Relaxed surfaces of Ti2SiC (P63/mmc)

Miller indices refer to the conventional cell with roughly a = 3.0 Å, c = 12.7 Å. A slab's termination, or an adsorbate's site, needn't be the most stable one. Unless it was free, the lattice is the bulk crystal's, which may come from another functional.

A (10-10) slab (8 C, 8 Si and 16 Ti atoms), relaxed in PBEsol:
32
Lattice="3.0172 0 0 0 12.7711 0 0 0 26.023" pbc="T T F"
Si 1.509 3.193 7.602
Ti 0 1.191 8.359
Ti 0 5.195 8.359
C 1.509 6.446 9.019
C 1.509 12.711 9.019
Ti 0 7.55 9.949
Ti 0 11.607 9.949
Si 0 3.193 10.031
Si 1.509 9.578 10.814
Ti 1.509 1.133 10.853
Ti 1.509 5.252 10.853
C 0 6.419 11.701
C 0 12.737 11.701
Si 1.509 3.193 12.51
Ti 1.509 7.562 12.591
Ti 1.509 11.595 12.591
Ti 0 1.176 13.432
Ti 0 5.209 13.432
Si 0 9.578 13.513
C 1.509 0.034 14.322
C 1.509 6.352 14.322
Si 0 3.193 15.209
Ti 0 7.519 15.17
Ti 0 11.638 15.17
Si 1.509 9.578 15.992
Ti 1.509 1.164 16.074
Ti 1.509 5.221 16.074
C 0 0.06 17.004
C 0 6.325 17.004
Ti 1.509 7.576 17.664
Ti 1.509 11.58 17.664
Si 0 9.578 18.421

A (20-21) slab (16 C, 16 Si and 32 Ti atoms), relaxed in PBEsol with the first 28 atoms held:
64
Lattice="3.0172 0 0 1.5086 25.6755 0 0 0 26.8414" pbc="T T F"
Ti 1.509 17.45 11.249
Si 1.509 2.556 11.477
C 3.017 12.173 11.585
Si 1.509 21.79 11.693
Ti 1.509 6.896 11.921
Ti 3.017 0.455 12.137
C 3.017 18.525 12.235
Ti 1.509 10.92 12.332
Ti 3.017 4.479 12.549
Si 1.509 15.26 12.776
C 3.017 24.878 12.885
Si 3.017 8.819 12.993
Ti 1.509 19.601 13.22
Ti 3.017 13.16 13.437
C 1.509 5.555 13.534
Ti 1.509 23.625 13.632
Ti 3.017 17.184 13.849
Si 3.017 2.29 14.076
C 1.509 11.907 14.184
Si 3.017 21.524 14.293
Ti 3.017 6.63 14.52
Ti 1.509 0.189 14.737
C 1.509 18.259 14.834
Ti 3.017 10.654 14.932
Ti 1.509 4.213 15.148
Si 3.017 14.995 15.376
C 1.509 24.612 15.484
Si 1.509 8.554 15.592
Ti 3.017 4.95 7.559
Si 1.509 15.768 7.812
C 1.509 6.094 8.245
Ti 3.017 13.698 8.368
Ti 3.017 17.684 8.77
C 1.509 12.397 8.912
Si 3.017 2.764 8.962
Ti 3.017 7.125 9.301
Ti 1.509 0.704 9.623
C 1.509 18.853 9.567
Ti 3.017 11.207 9.729
Ti 1.509 4.745 9.99
Si 3.017 15.518 10.214
C 1.509 25.098 10.201
Si 1.509 9.081 10.344
Ti 3.017 19.845 10.614
C 3.017 5.837 10.94
Ti 1.509 13.411 10.86
Ti 3.017 23.91 11.031
Ti 3.017 19.326 15.794
Ti 1.509 12.879 16.035
C 3.017 5.252 16.187
Ti 3.017 23.379 16.211
Ti 1.509 16.935 16.451
Si 1.509 2.044 16.582
Si 1.509 21.267 16.841
C 3.017 11.696 16.863
Ti 1.509 6.369 17.012
Ti 1.509 25.583 17.316
Ti 1.509 10.4 17.419
C 3.017 17.934 17.492
Si 3.017 8.312 17.947
C 3.017 24.409 18.157
Ti 1.509 19.103 18.284
Ti 1.509 23.105 18.694
Si 3.017 21.028 19.232

A (10-11) slab (10 C, 10 Si and 20 Ti atoms), relaxed in PBEsol with the first 17 atoms held:
40
Lattice="3.0172 0 0 1.5086 13.0356 0 0 0 28.3743" pbc="T T F"
Ti 1.509 12.785 11.659
Ti 1.509 6.18 12.086
C 3.017 11.464 12.278
Ti 3.017 3.713 12.47
Ti 1.509 10.143 12.897
Si 3.017 7.987 13.344
C 1.509 4.685 13.558
Si 3.017 1.382 13.771
Ti 3.017 12.261 14.219
Ti 3.017 5.656 14.646
C 1.509 10.941 14.838
Ti 1.509 3.189 15.03
Ti 3.017 9.62 15.457
Si 1.509 7.463 15.904
C 3.017 4.161 16.118
Si 1.509 0.858 16.331
Ti 1.509 11.738 16.779
Ti 3.017 4.691 7.557
C 1.509 5.761 8.351
Si 3.017 2.37 8.72
Ti 1.509 0.257 9.186
Ti 3.017 6.681 9.509
C 1.509 11.96 9.631
Ti 1.509 4.238 9.942
Ti 3.017 10.689 10.335
Si 1.509 8.517 10.726
C 3.017 5.226 11.005
Si 1.509 1.919 11.2
Ti 1.509 5.168 17.173
C 3.017 10.44 17.39
Ti 3.017 2.731 17.666
Ti 1.509 9.13 17.991
Si 3.017 6.986 18.415
Si 3.017 0.393 18.778
C 1.509 3.68 18.756
Ti 3.017 11.225 19.306
Ti 3.017 4.73 19.673
C 1.509 9.98 20.03
Ti 3.017 8.633 20.446
Si 1.509 6.53 20.819

A (10-12) slab (10 C, 10 Si and 20 Ti atoms), relaxed in PBEsol:
40
Lattice="3.0172 0 0 0 13.799 0 0 0 26.8719" pbc="T T F"
Ti 0 3.908 7.453
Si 0 1.477 8.297
Ti 1.509 13.142 8.335
C 1.509 4.803 8.414
C 0 11.751 8.525
Ti 1.509 10.4 9.028
Si 0 8.125 9.144
Ti 0 5.578 9.677
Ti 1.509 3.108 9.792
Si 1.509 0.64 10.625
Ti 0 12.246 10.681
C 0 3.924 10.997
C 1.509 10.857 11.05
Si 1.509 7.258 11.238
Ti 0 9.48 11.423
Ti 0 2.191 12.201
Ti 1.509 4.701 12.217
Si 0 13.468 13.042
Ti 1.509 11.284 13.117
C 1.509 2.941 13.436
C 0 9.841 13.436
Si 0 6.213 13.83
Ti 1.509 8.397 13.755
Ti 1.509 1.181 14.655
Ti 0 3.691 14.671
Ti 0 10.201 15.449
Si 1.509 12.424 15.634
C 1.509 8.824 15.822
C 0 1.958 15.875
Si 1.509 5.242 16.247
Ti 0 7.435 16.191
Ti 1.509 2.774 17.08
Ti 0 0.304 17.195
Si 0 11.556 17.728
Ti 1.509 9.281 17.844
C 0 7.93 18.347
C 1.509 1.079 18.458
Ti 1.509 6.54 18.537
Si 0 4.405 18.575
Ti 0 1.974 19.419
